Relaxed structures: ZnSe0.875Te0.125/ZnSe on ZnSe(001)

Each layer is strained to the substrate's lattice, and an alloy is one quasirandom cell.

A superlattice of the two layers (Se45Te3Zn48), relaxed in r2SCAN:
96
Lattice="7.9861 0 0 0 7.9861 0 0 0 34.2442" pbc="T T T"
Zn 0.091 4.01 0.672
Zn 3.901 4.001 0.661
Zn 0.008 0.004 0.77
Zn 3.986 0.002 0.76
Se 2.001 0.003 2.193
Se 5.986 0 2.184
Se 2.001 4.005 2.186
Te 5.984 4.004 2.176
Zn 2.012 2.004 3.604
Zn 1.997 5.999 3.624
Zn 5.973 1.917 3.682
Zn 5.981 6.08 3.703
Se 0.018 1.99 5.031
Se 3.974 1.991 5.078
Se 0.016 6.008 5.075
Se 3.972 6.013 5.089
Zn 0.016 0.03 6.47
Zn 3.985 0.013 6.514
Zn 0.002 3.974 6.454
Zn 3.994 3.999 6.489
Se 1.98 0.032 7.897
Se 6.012 0.027 7.896
Se 1.98 3.982 7.895
Se 6.009 3.973 7.893
Zn 1.995 1.996 9.342
Zn 1.912 6.011 9.261
Zn 6.08 5.99 9.273
Zn 5.999 2.001 9.364
Se 0.017 1.983 10.779
Se 3.982 1.977 10.776
Se 0.014 6.011 10.781
Te 3.986 6.012 10.782
Zn 0.002 0.008 12.244
Zn 0.085 3.993 12.166
Zn 3.995 0.091 12.339
Zn 3.904 3.902 12.251
Se 1.974 0.016 13.713
Se 6.014 0.023 13.721
Se 1.972 3.973 13.721
Te 6.011 3.975 13.725
Zn 1.99 5.994 15.124
Zn 1.972 1.986 15.16
Zn 5.982 6.08 15.213
Zn 6.016 1.91 15.263
Se 0.028 1.971 16.644
Se 3.969 1.973 16.596
Se 0.018 6.005 16.592
Se 3.964 6.002 16.585
Zn 0.002 4.005 18.005
Zn 3.987 3.99 17.989
Zn 3.967 7.976 18.024
Zn 0.026 7.962 18.052
Se 1.999 3.992 19.42
Se 5.983 3.991 19.407
Se 5.983 7.972 19.419
Se 2.004 7.976 19.467
Zn 1.996 2.006 20.847
Zn 5.986 1.99 20.82
Zn 5.983 5.979 20.835
Zn 2.003 5.969 20.857
Se 3.998 1.992 22.248
Se 7.978 1.992 22.245
Se 7.981 5.979 22.25
Se 3.998 5.978 22.261
Zn 3.994 3.98 23.667
Zn 7.983 3.984 23.661
Zn 3.992 7.982 23.662
Zn 7.985 7.98 23.658
Se 1.994 3.984 25.075
Se 5.99 3.984 25.073
Se 1.994 7.98 25.075
Se 5.99 7.98 25.074
Zn 1.995 1.989 26.491
Zn 5.991 1.991 26.484
Zn 1.996 5.982 26.489
Zn 5.988 5.979 26.481
Se 3.997 1.997 27.897
Se 7.982 1.996 27.9
Se 3.996 5.982 27.898
Se 7.981 5.981 27.896
Zn 3.997 3.989 29.317
Zn 7.983 3.991 29.316
Zn 4.01 7.985 29.301
Zn 7.97 7.981 29.301
Se 1.996 0.003 30.682
Se 5.991 0.003 30.734
Se 1.997 3.992 30.726
Se 5.991 3.993 30.741
Zn 1.991 1.974 32.114
Zn 2.003 6.016 32.104
Zn 5.992 1.998 32.161
Zn 5.993 5.993 32.152
Se 3.971 1.976 33.546
Se 0.025 6.023 33.543
Se 3.976 6.019 33.539
Se 0.019 1.981 33.555
